Relaxed surfaces of YLi3Au12 (Im-3m)

Miller indices refer to the conventional cell with roughly a = 8.2 Å. A slab's termination, or an adsorbate's site, needn't be the most stable one. Unless it was free, the lattice is the bulk crystal's, which may come from another functional.

A (111) slab with H added as an adsorbate (48 Au, 1 H, 12 Li and 4 Y atoms), relaxed in r2SCAN with the first 32 atoms held:
65
Lattice="11.6081 0 0 5.8041 10.0529 0 0 0 22.4949" pbc="T T F"
Y 0 0 6.292
Li 5.804 0.014 6.28
Au 4.347 2.509 6.271
Au 7.262 2.509 6.271
Li 2.915 5.019 6.28
Au 5.804 5.034 6.271
Li 8.694 5.019 6.28
Au 10.161 2.573 6.437
Au 13.055 2.573 6.437
Au 7.309 7.514 6.437
Au 15.907 7.514 6.437
Au 8.755 10.019 6.437
Au 14.461 10.019 6.437
Au 11.608 4.995 6.545
Au 10.13 7.555 6.545
Au 13.086 7.555 6.545
Y 5.804 3.351 8.649
Au 1.447 0.836 8.824
Au 4.318 0.799 8.813
Au 7.29 0.799 8.813
Au 10.161 0.836 8.824
Au 2.851 3.34 8.813
Au 8.757 3.34 8.813
Li 11.608 3.344 8.784
Au 4.337 5.914 8.813
Au 7.271 5.914 8.813
Au 10.134 5.851 8.829
Au 13.082 5.851 8.829
Au 5.804 8.382 8.824
Li 8.7 8.381 8.784
Au 11.608 8.404 8.829
Li 14.516 8.381 8.784
Au 13.065 4.129 11.145
Au 4.332 4.198 11.146
Au 13.104 9.244 11.15
Au 5.759 1.63 11.183
Li 2.899 1.664 11.198
Li 8.703 1.664 11.199
Au 11.643 1.659 11.192
Au 10.146 4.125 11.167
Au 7.287 4.189 11.155
Li 5.804 6.697 11.216
Au 8.656 6.713 11.163
Au 14.556 6.701 11.173
Au 7.234 9.198 11.164
Au 10.114 9.233 11.151
Au 15.959 9.215 11.159
Y 11.607 6.694 11.354
Au 7.293 2.466 13.433
Au 5.825 5.054 13.432
Au 4.382 2.484 13.472
Au 8.739 10.011 13.516
Au 10.093 2.511 13.56
Au 13.004 2.535 13.589
Au 4.329 7.441 13.569
Au 7.255 7.455 13.575
Au 14.445 10.048 13.561
Li 8.698 4.99 13.738
Au 11.562 5.021 13.733
Li 14.483 5.001 13.73
Au 10.146 7.512 13.743
Au 13.063 7.519 13.738
Y 5.771 9.998 13.719
Li 11.602 10.007 13.705
H 2.937 2.932 14.429

A (111) slab with H added as an adsorbate (48 Au, 1 H, 12 Li and 4 Y atoms), relaxed in r2SCAN with the first 32 atoms held:
65
Lattice="11.6081 0 0 5.8041 10.0529 0 0 0 22.4949" pbc="T T F"
Y 0 0 6.292
Li 5.804 0.014 6.28
Au 4.347 2.509 6.271
Au 7.262 2.509 6.271
Li 2.915 5.019 6.28
Au 5.804 5.034 6.271
Li 8.694 5.019 6.28
Au 10.161 2.573 6.437
Au 13.055 2.573 6.437
Au 7.309 7.514 6.437
Au 15.907 7.514 6.437
Au 8.755 10.019 6.437
Au 14.461 10.019 6.437
Au 11.608 4.995 6.545
Au 10.13 7.555 6.545
Au 13.086 7.555 6.545
Y 5.804 3.351 8.649
Au 1.447 0.836 8.824
Au 4.318 0.799 8.813
Au 7.29 0.799 8.813
Au 10.161 0.836 8.824
Au 2.851 3.34 8.813
Au 8.757 3.34 8.813
Li 11.608 3.344 8.784
Au 4.337 5.914 8.813
Au 7.271 5.914 8.813
Au 10.134 5.851 8.829
Au 13.082 5.851 8.829
Au 5.804 8.382 8.824
Li 8.7 8.381 8.784
Au 11.608 8.404 8.829
Li 14.516 8.381 8.784
Au 5.772 1.654 11.146
Au 10.161 4.136 11.13
Au 7.287 4.198 11.142
Au 14.543 6.714 11.137
Au 11.601 1.644 11.171
Li 2.888 1.659 11.215
Li 8.709 1.662 11.185
Au 13.064 4.119 11.161
Au 4.317 4.184 11.158
Li 5.811 6.665 11.19
Au 8.653 6.71 11.163
Au 7.23 9.194 11.166
Au 10.096 9.24 11.155
Au 15.958 9.203 11.164
Au 13.077 9.301 11.236
Y 11.605 6.707 11.343
Au 7.296 2.452 13.406
Au 4.302 2.449 13.45
Au 10.102 2.57 13.507
Au 5.838 4.96 13.456
Au 4.394 7.328 13.454
Au 1.474 2.487 13.561
Au 7.246 7.445 13.562
Au 14.405 9.938 13.575
Au 8.718 10.036 13.559
Li 2.892 4.957 13.724
Au 11.625 4.976 13.719
Au 13.037 7.429 13.716
Au 10.109 7.484 13.727
Li 11.563 9.993 13.668
Y 17.36 10.005 13.725
Li 8.709 4.987 13.762
H 15.291 9.888 14.988

A (111) slab with H added as an adsorbate (48 Au, 1 H, 12 Li and 4 Y atoms), relaxed in r2SCAN with the first 32 atoms held:
65
Lattice="11.6081 0 0 5.8041 10.0529 0 0 0 22.4949" pbc="T T F"
Y 0 0 6.292
Li 5.804 0.014 6.28
Au 4.347 2.509 6.271
Au 7.262 2.509 6.271
Li 2.915 5.019 6.28
Au 5.804 5.034 6.271
Li 8.694 5.019 6.28
Au 10.161 2.573 6.437
Au 13.055 2.573 6.437
Au 7.309 7.514 6.437
Au 15.907 7.514 6.437
Au 8.755 10.019 6.437
Au 14.461 10.019 6.437
Au 11.608 4.995 6.545
Au 10.13 7.555 6.545
Au 13.086 7.555 6.545
Y 5.804 3.351 8.649
Au 1.447 0.836 8.824
Au 4.318 0.799 8.813
Au 7.29 0.799 8.813
Au 10.161 0.836 8.824
Au 2.851 3.34 8.813
Au 8.757 3.34 8.813
Li 11.608 3.344 8.784
Au 4.337 5.914 8.813
Au 7.271 5.914 8.813
Au 10.134 5.851 8.829
Au 13.082 5.851 8.829
Au 5.804 8.382 8.824
Li 8.7 8.381 8.784
Au 11.608 8.404 8.829
Li 14.516 8.381 8.784
Au 4.315 4.189 11.145
Au 7.293 4.189 11.145
Au 5.804 1.647 11.153
Li 2.9 1.676 11.212
Li 8.708 1.676 11.212
Au 11.608 1.67 11.152
Au 10.155 4.137 11.157
Au 13.061 4.137 11.157
Li 5.804 6.697 11.176
Au 8.641 6.704 11.198
Au 14.575 6.704 11.198
Au 7.247 9.21 11.165
Au 10.113 9.25 11.154
Au 13.103 9.25 11.154
Au 15.969 9.21 11.165
Y 11.608 6.704 11.35
Au 4.325 2.496 13.445
Au 7.283 2.496 13.445
Au 5.804 5.036 13.387
Au 2.963 0.048 13.548
Au 8.645 0.048 13.548
Au 1.494 2.549 13.561
Au 10.114 2.549 13.561
Au 7.352 7.481 13.593
Au 15.865 7.481 13.593
Li 5.804 0 13.747
Y 11.608 0.02 13.68
Li 8.736 5.026 13.686
Au 11.608 5.011 13.73
Li 14.481 5.026 13.686
Au 10.183 7.562 13.736
Au 13.033 7.562 13.736
H 5.804 7.796 14.518

A (111) slab with H added as an adsorbate (48 Au, 1 H, 12 Li and 4 Y atoms), relaxed in r2SCAN with the first 32 atoms held:
65
Lattice="11.6081 0 0 5.8041 10.0529 0 0 0 22.4949" pbc="T T F"
Y 0 0 6.292
Li 5.804 0.014 6.28
Au 4.347 2.509 6.271
Au 7.262 2.509 6.271
Li 2.915 5.019 6.28
Au 5.804 5.034 6.271
Li 8.694 5.019 6.28
Au 10.161 2.573 6.437
Au 13.055 2.573 6.437
Au 7.309 7.514 6.437
Au 15.907 7.514 6.437
Au 8.755 10.019 6.437
Au 14.461 10.019 6.437
Au 11.608 4.995 6.545
Au 10.13 7.555 6.545
Au 13.086 7.555 6.545
Y 5.804 3.351 8.649
Au 1.447 0.836 8.824
Au 4.318 0.799 8.813
Au 7.29 0.799 8.813
Au 10.161 0.836 8.824
Au 2.851 3.34 8.813
Au 8.757 3.34 8.813
Li 11.608 3.344 8.784
Au 4.337 5.914 8.813
Au 7.271 5.914 8.813
Au 10.134 5.851 8.829
Au 13.082 5.851 8.829
Au 5.804 8.382 8.824
Li 8.7 8.381 8.784
Au 11.608 8.404 8.829
Li 14.516 8.381 8.784
Au 11.625 1.681 11.149
Au 4.36 4.218 11.139
Au 7.298 4.205 11.14
Au 5.721 1.64 11.239
Li 2.923 1.68 11.2
Li 8.715 1.68 11.195
Au 10.167 4.144 11.165
Au 13.107 4.138 11.184
Li 5.833 6.709 11.214
Au 8.69 6.726 11.157
Au 14.587 6.718 11.176
Au 7.253 9.211 11.151
Au 10.13 9.23 11.158
Au 15.977 9.226 11.161
Au 13.114 9.271 11.16
Y 11.639 6.702 11.356
Au 7.401 2.508 13.414
Au 5.929 5.114 13.431
Au 3.006 0.062 13.514
Au 4.471 2.62 13.527
Au 8.706 0.023 13.558
Au 1.524 2.508 13.558
Au 10.182 2.558 13.571
Au 4.397 7.483 13.563
Au 7.331 7.509 13.557
Li 8.795 5.05 13.727
Au 11.695 5.018 13.73
Au 13.135 7.525 13.721
Au 10.215 7.563 13.74
Y 5.845 10.046 13.7
Li 11.667 10.044 13.709
Li 3.013 4.983 13.918
H 4.051 3.3 14.943

A (111) slab with S added as an adsorbate (48 Au, 12 Li, 1 S and 4 Y atoms), relaxed in r2SCAN with the first 32 atoms held:
65
Lattice="11.6081 0 0 5.8041 10.0529 0 0 0 22.4949" pbc="T T F"
Y 0 0 6.292
Li 5.804 0.014 6.28
Au 4.347 2.509 6.271
Au 7.262 2.509 6.271
Li 2.915 5.019 6.28
Au 5.804 5.034 6.271
Li 8.694 5.019 6.28
Au 10.161 2.573 6.437
Au 13.055 2.573 6.437
Au 7.309 7.514 6.437
Au 15.907 7.514 6.437
Au 8.755 10.019 6.437
Au 14.461 10.019 6.437
Au 11.608 4.995 6.545
Au 10.13 7.555 6.545
Au 13.086 7.555 6.545
Y 5.804 3.351 8.649
Au 1.447 0.836 8.824
Au 4.318 0.799 8.813
Au 7.29 0.799 8.813
Au 10.161 0.836 8.824
Au 2.851 3.34 8.813
Au 8.757 3.34 8.813
Li 11.608 3.344 8.784
Au 4.337 5.914 8.813
Au 7.271 5.914 8.813
Au 10.134 5.851 8.829
Au 13.082 5.851 8.829
Au 5.804 8.382 8.824
Li 8.7 8.381 8.784
Au 11.608 8.404 8.829
Li 14.516 8.381 8.784
Au 10.165 4.11 11.142
Au 13.051 4.11 11.142
Au 4.311 4.176 11.133
Au 7.297 4.176 11.133
Au 10.112 9.22 11.13
Au 13.104 9.22 11.13
Au 5.804 1.629 11.157
Li 2.906 1.685 11.182
Li 8.703 1.685 11.182
Au 11.608 1.65 11.154
Li 5.804 6.69 11.172
Au 8.65 6.682 11.194
Au 14.566 6.682 11.194
Au 7.234 9.199 11.188
Au 15.982 9.199 11.188
Y 11.608 6.677 11.349
Au 2.996 0.104 13.439
Au 8.612 0.104 13.439
Au 5.804 4.985 13.373
Au 4.33 2.527 13.456
Au 7.278 2.527 13.456
Au 7.42 7.358 13.534
Au 15.796 7.358 13.534
Au 1.487 2.536 13.551
Au 10.121 2.536 13.551
Li 5.804 0.016 13.747
Li 8.767 4.981 13.688
Au 11.608 4.994 13.748
Li 14.45 4.981 13.688
Au 10.215 7.571 13.713
Au 13.001 7.571 13.713
Y 5.804 10.033 13.777
S 5.804 7.903 15.273

A (111) slab with S added as an adsorbate (48 Au, 12 Li, 1 S and 4 Y atoms), relaxed in r2SCAN with the first 32 atoms held:
65
Lattice="11.6081 0 0 5.8041 10.0529 0 0 0 22.4949" pbc="T T F"
Y 0 0 6.292
Li 5.804 0.014 6.28
Au 4.347 2.509 6.271
Au 7.262 2.509 6.271
Li 2.915 5.019 6.28
Au 5.804 5.034 6.271
Li 8.694 5.019 6.28
Au 10.161 2.573 6.437
Au 13.055 2.573 6.437
Au 7.309 7.514 6.437
Au 15.907 7.514 6.437
Au 8.755 10.019 6.437
Au 14.461 10.019 6.437
Au 11.608 4.995 6.545
Au 10.13 7.555 6.545
Au 13.086 7.555 6.545
Y 5.804 3.351 8.649
Au 1.447 0.836 8.824
Au 4.318 0.799 8.813
Au 7.29 0.799 8.813
Au 10.161 0.836 8.824
Au 2.851 3.34 8.813
Au 8.757 3.34 8.813
Li 11.608 3.344 8.784
Au 4.337 5.914 8.813
Au 7.271 5.914 8.813
Au 10.134 5.851 8.829
Au 13.082 5.851 8.829
Au 5.804 8.382 8.824
Li 8.7 8.381 8.784
Au 11.608 8.404 8.829
Li 14.516 8.381 8.784
Au 5.843 1.65 11.146
Au 10.166 4.113 11.148
Au 13.052 4.144 11.135
Au 4.308 4.215 11.119
Au 7.297 4.168 11.146
Au 14.545 6.731 11.135
Au 13.129 9.245 11.148
Au 11.642 1.639 11.186
Li 2.916 1.669 11.21
Li 8.729 1.662 11.209
Li 5.817 6.693 11.21
Au 8.627 6.697 11.213
Au 7.263 9.21 11.242
Au 16.009 9.204 11.186
Au 10.122 9.286 11.213
Y 11.596 6.709 11.326
Au 7.328 2.471 13.449
Au 4.377 2.555 13.407
Au 5.78 4.985 13.407
Au 8.692 0.009 13.547
Au 10.142 2.52 13.547
Au 1.53 2.594 13.518
Au 4.323 7.43 13.518
Au 3.125 0.146 13.605
Au 7.24 7.274 13.605
Li 8.754 4.969 13.707
Au 11.634 5.007 13.719
Au 10.209 7.509 13.669
Au 13.089 7.527 13.719
Li 11.682 10.04 13.707
Li 2.923 5.015 13.837
Y 5.854 10.024 13.859
S 7.687 8.966 15.356

A (111) slab (48 Au, 12 Li and 4 Y atoms), relaxed in r2SCAN with the first 32 atoms held:
64
Lattice="11.6081 0 0 5.8041 10.0529 0 0 0 22.4949" pbc="T T F"
Y 0 0 6.292
Li 5.804 0.014 6.28
Au 4.347 2.509 6.271
Au 7.262 2.509 6.271
Li 2.915 5.019 6.28
Au 5.804 5.034 6.271
Li 8.694 5.019 6.28
Au 10.161 2.573 6.437
Au 13.055 2.573 6.437
Au 7.309 7.514 6.437
Au 15.907 7.514 6.437
Au 8.755 10.019 6.437
Au 14.461 10.019 6.437
Au 11.608 4.995 6.545
Au 10.13 7.555 6.545
Au 13.086 7.555 6.545
Y 5.804 3.351 8.649
Au 1.447 0.836 8.824
Au 4.318 0.799 8.813
Au 7.29 0.799 8.813
Au 10.161 0.836 8.824
Au 2.851 3.34 8.813
Au 8.757 3.34 8.813
Li 11.608 3.344 8.784
Au 4.337 5.914 8.813
Au 7.271 5.914 8.813
Au 10.134 5.851 8.829
Au 13.082 5.851 8.829
Au 5.804 8.382 8.824
Li 8.7 8.381 8.784
Au 11.608 8.404 8.829
Li 14.516 8.381 8.784
Au 5.804 1.643 11.156
Li 2.899 1.675 11.211
Li 8.709 1.675 11.211
Au 11.608 1.672 11.162
Au 10.147 4.138 11.166
Au 13.069 4.138 11.166
Au 4.327 4.202 11.154
Au 7.281 4.202 11.154
Li 5.804 6.703 11.21
Au 8.659 6.716 11.162
Au 14.557 6.716 11.162
Au 7.245 9.217 11.167
Au 10.113 9.249 11.16
Au 13.103 9.249 11.16
Au 15.971 9.217 11.167
Y 11.608 6.706 11.356
Au 4.328 2.499 13.448
Au 7.28 2.499 13.448
Au 5.804 5.055 13.447
Au 2.954 0.03 13.551
Au 8.654 0.03 13.551
Au 1.501 2.54 13.56
Au 10.107 2.54 13.56
Au 4.352 7.477 13.552
Au 7.256 7.477 13.552
Li 8.71 5.029 13.748
Au 11.608 5.014 13.727
Li 14.506 5.029 13.748
Au 10.145 7.547 13.727
Au 13.071 7.547 13.727
Li 11.608 10.036 13.73
Y 5.804 10.051 13.705
